Relaxed structures: Pm-3m TiRe(110) on Pmmn Cu3Sn(021)

7 cells of TiRe(110) on 2 of Cu3Sn(021), with [1-10] along [100]; the film is strained by +1.2% and −2.2% in the plane and +0.7% along its normal. The learned potential PET-MAD placed the film on the substrate, for up to three pairs of terminations. DFT then relaxed up to 6 Å on each side of the interface, with the rest of the substrate held and the rest of the film rigid, and the same atoms of each slab alone.

The interface (60 Cu, 42 Re, 20 Sn and 42 Ti atoms), relaxed in r2SCAN+rVV10:
164
Lattice="4.282 0 0 0 21.937 0 0 0 38.4" pbc="T T F"
Sn 4.277 4.821 7.641
Sn 4.277 15.79 7.641
Cu 4.276 10.464 7.902
Cu 4.276 21.432 7.902
Cu 4.279 2.135 7.979
Cu 4.279 7.544 7.986
Cu 4.279 13.103 7.979
Cu 4.279 18.512 7.986
Sn 2.136 9 8.205
Sn 2.136 19.968 8.205
Cu 2.138 0.818 8.484
Cu 2.138 3.381 8.536
Cu 2.138 6.271 8.502
Cu 2.138 11.786 8.484
Cu 2.138 14.349 8.536
Cu 2.138 17.239 8.502
Cu 4.28 3.497 10.149
Cu 4.28 6.272 10.07
Cu 4.279 8.935 10.134
Cu 4.28 14.465 10.149
Cu 4.28 17.24 10.07
Cu 4.279 19.903 10.134
Sn 4.279 0.732 10.18
Sn 4.279 11.701 10.18
Cu 2.139 7.656 10.745
Cu 2.139 18.625 10.745
Sn 2.141 4.888 10.827
Sn 2.141 15.857 10.827
Cu 2.139 2.19 10.864
Cu 2.139 10.164 10.865
Cu 2.139 13.159 10.864
Cu 2.139 21.133 10.865
Cu 4.281 2.236 12.389
Sn 0 7.549 12.435
Cu 0 10.272 12.431
Cu 4.281 13.204 12.389
Sn 0 18.518 12.435
Cu 0 21.241 12.431
Cu 0 4.801 12.454
Cu 0 15.77 12.454
Cu 2.134 9.021 13.119
Cu 2.146 19.991 13.106
Sn 2.159 0.74 13.18
Cu 2.167 3.488 13.156
Cu 2.14 6.077 13.189
Sn 2.13 11.703 13.202
Cu 2.116 14.451 13.154
Cu 2.148 17.048 13.188
Cu 4.242 9.161 14.721
Cu 0.051 20.118 14.724
Cu 0.002 6.068 14.809
Cu 0.014 17.041 14.812
Sn 0.05 3.406 14.856
Sn 4.242 14.373 14.856
Cu 0.069 0.719 14.977
Cu 4.233 11.683 15.053
Sn 2.13 7.596 15.34
Sn 2.16 18.599 15.336
Cu 2.155 4.857 15.407
Cu 2.148 15.85 15.386
Cu 2.046 10.339 15.499
Cu 2.272 21.332 15.483
Cu 2.196 1.975 15.592
Cu 2.102 12.942 15.587
Cu 0.011 7.546 16.963
Cu 4.267 18.475 16.982
Sn 0.38 21.185 17.313
Cu 0.424 5.114 17.407
Sn 3.913 10.218 17.398
Cu 0.513 2.017 17.562
Cu 2.458 6.329 17.641
Cu 3.838 13.004 17.609
Sn 1.693 14.56 17.621
Cu 3.929 16.099 17.567
Cu 1.893 17.317 17.593
Cu 2.607 0.678 17.716
Sn 2.684 3.575 17.665
Cu 1.838 8.76 17.685
Cu 1.706 11.672 17.723
Cu 2.464 19.759 17.712
Re 3.368 8.341 19.674
Re 3.307 17.848 19.668
Re 3.227 5.284 19.835
Ti 1.117 6.846 19.791
Re 3.445 11.559 19.832
Re 3.442 14.66 19.795
Ti 1.052 19.366 19.8
Re 3.19 20.972 19.824
Ti 1.025 0.569 19.898
Re 3.169 2.081 19.874
Ti 0.975 3.694 19.902
Ti 1.284 9.988 19.888
Ti 1.236 16.255 19.894
Ti 1.29 13.078 19.959
Re 1.077 2.136 22.049
Re 1.116 5.275 22.014
Ti 3.296 6.846 22
Re 1.196 8.396 21.983
Ti 3.37 9.95 22.025
Re 1.237 14.684 22.034
Ti 3.349 16.252 22.019
Re 1.169 17.817 21.987
Ti 3.266 19.366 22.002
Re 1.105 20.926 22.017
Ti 3.224 0.559 22.071
Ti 3.22 3.709 22.067
Re 1.248 11.52 22.052
Ti 3.389 13.108 22.069
Re 3.289 5.28 24.247
Ti 1.162 6.841 24.221
Re 3.317 8.4 24.237
Ti 1.191 9.959 24.238
Ti 1.184 16.245 24.234
Re 3.308 17.806 24.233
Ti 1.151 19.365 24.225
Re 3.282 20.924 24.248
Ti 1.131 0.561 24.251
Re 3.274 2.136 24.263
Ti 1.133 3.708 24.254
Re 3.339 11.529 24.255
Ti 1.203 13.105 24.255
Re 3.336 14.68 24.25
Re 1.167 2.134 26.439
Re 1.167 5.268 26.439
Re 1.167 8.402 26.439
Re 1.167 11.536 26.439
Re 1.167 14.67 26.439
Re 1.167 17.803 26.439
Re 1.167 20.937 26.439
Ti 3.307 0.567 26.45
Ti 3.307 3.701 26.45
Ti 3.307 6.835 26.45
Ti 3.307 9.969 26.45
Ti 3.307 13.103 26.45
Ti 3.307 16.237 26.45
Ti 3.307 19.37 26.45
Ti 1.163 0.567 28.615
Ti 1.163 3.701 28.615
Ti 1.163 6.835 28.615
Ti 1.163 9.969 28.615
Ti 1.163 13.103 28.615
Ti 1.163 16.237 28.615
Ti 1.163 19.37 28.615
Re 3.304 2.133 28.669
Re 3.304 5.267 28.669
Re 3.304 8.401 28.669
Re 3.304 11.534 28.669
Re 3.304 14.668 28.669
Re 3.304 17.802 28.669
Re 3.304 20.936 28.669
Re 1.158 2.129 30.736
Re 1.158 5.263 30.736
Re 1.158 8.397 30.736
Re 1.158 11.531 30.736
Re 1.158 14.665 30.736
Re 1.158 17.799 30.736
Re 1.158 20.932 30.736
Ti 3.304 0.563 30.834
Ti 3.304 3.697 30.834
Ti 3.304 6.831 30.834
Ti 3.304 9.965 30.834
Ti 3.304 13.098 30.834
Ti 3.304 16.232 30.834
Ti 3.304 19.366 30.834

The strained slab of Pm-3m TiRe(110) alone (42 Re and 42 Ti atoms), relaxed in r2SCAN+rVV10:
84
Lattice="4.282 0 0 0 21.937 0 0 0 24" pbc="T T F"
Ti 1.174 0.58 6.539
Re 3.316 2.147 6.521
Ti 1.174 3.714 6.539
Re 3.316 5.281 6.521
Ti 1.174 6.847 6.539
Re 3.316 8.415 6.521
Ti 1.174 9.981 6.539
Re 3.316 11.549 6.521
Ti 1.174 13.115 6.539
Re 3.316 14.683 6.521
Ti 1.174 16.249 6.539
Re 3.316 17.816 6.521
Ti 1.174 19.383 6.539
Re 3.316 20.951 6.521
Ti 3.316 0.581 8.692
Re 1.175 2.148 8.682
Ti 3.316 3.715 8.692
Re 1.175 5.282 8.682
Ti 3.316 6.849 8.692
Re 1.175 8.416 8.683
Ti 3.316 9.983 8.692
Re 1.175 11.55 8.682
Ti 3.316 13.117 8.692
Re 1.175 14.684 8.683
Ti 3.316 16.25 8.692
Re 1.175 17.817 8.682
Ti 3.316 19.384 8.691
Re 1.175 20.951 8.682
Ti 1.175 0.582 10.896
Re 3.316 2.149 10.895
Ti 1.175 3.716 10.896
Re 3.316 5.283 10.895
Ti 1.175 6.85 10.896
Re 3.316 8.417 10.895
Ti 1.175 9.984 10.896
Re 3.316 11.55 10.895
Ti 1.175 13.117 10.896
Re 3.316 14.684 10.895
Ti 1.175 16.251 10.896
Re 3.316 17.818 10.895
Ti 1.175 19.385 10.896
Re 3.316 20.952 10.895
Ti 3.316 0.582 13.103
Re 1.175 2.149 13.091
Ti 3.316 3.716 13.103
Re 1.175 5.283 13.091
Ti 3.316 6.85 13.103
Re 1.175 8.417 13.091
Ti 3.316 9.984 13.103
Re 1.175 11.551 13.091
Ti 3.316 13.118 13.103
Re 1.175 14.685 13.091
Ti 3.316 16.252 13.103
Re 1.175 17.818 13.091
Ti 3.316 19.385 13.103
Re 1.175 20.952 13.091
Ti 1.172 0.582 15.268
Re 3.312 2.148 15.322
Ti 1.172 3.716 15.268
Re 3.312 5.282 15.322
Ti 1.172 6.85 15.268
Re 3.312 8.415 15.322
Ti 1.172 9.984 15.268
Re 3.312 11.549 15.322
Ti 1.172 13.118 15.268
Re 3.312 14.683 15.322
Ti 1.172 16.252 15.268
Re 3.312 17.817 15.322
Ti 1.172 19.385 15.268
Re 3.312 20.951 15.322
Re 1.166 2.144 17.389
Re 1.166 5.278 17.389
Re 1.166 8.412 17.389
Re 1.166 11.546 17.389
Re 1.166 14.68 17.389
Re 1.166 17.813 17.389
Re 1.166 20.947 17.389
Ti 3.312 0.578 17.486
Ti 3.312 3.712 17.486
Ti 3.312 6.846 17.486
Ti 3.312 9.979 17.486
Ti 3.312 13.113 17.486
Ti 3.312 16.247 17.486
Ti 3.312 19.381 17.486
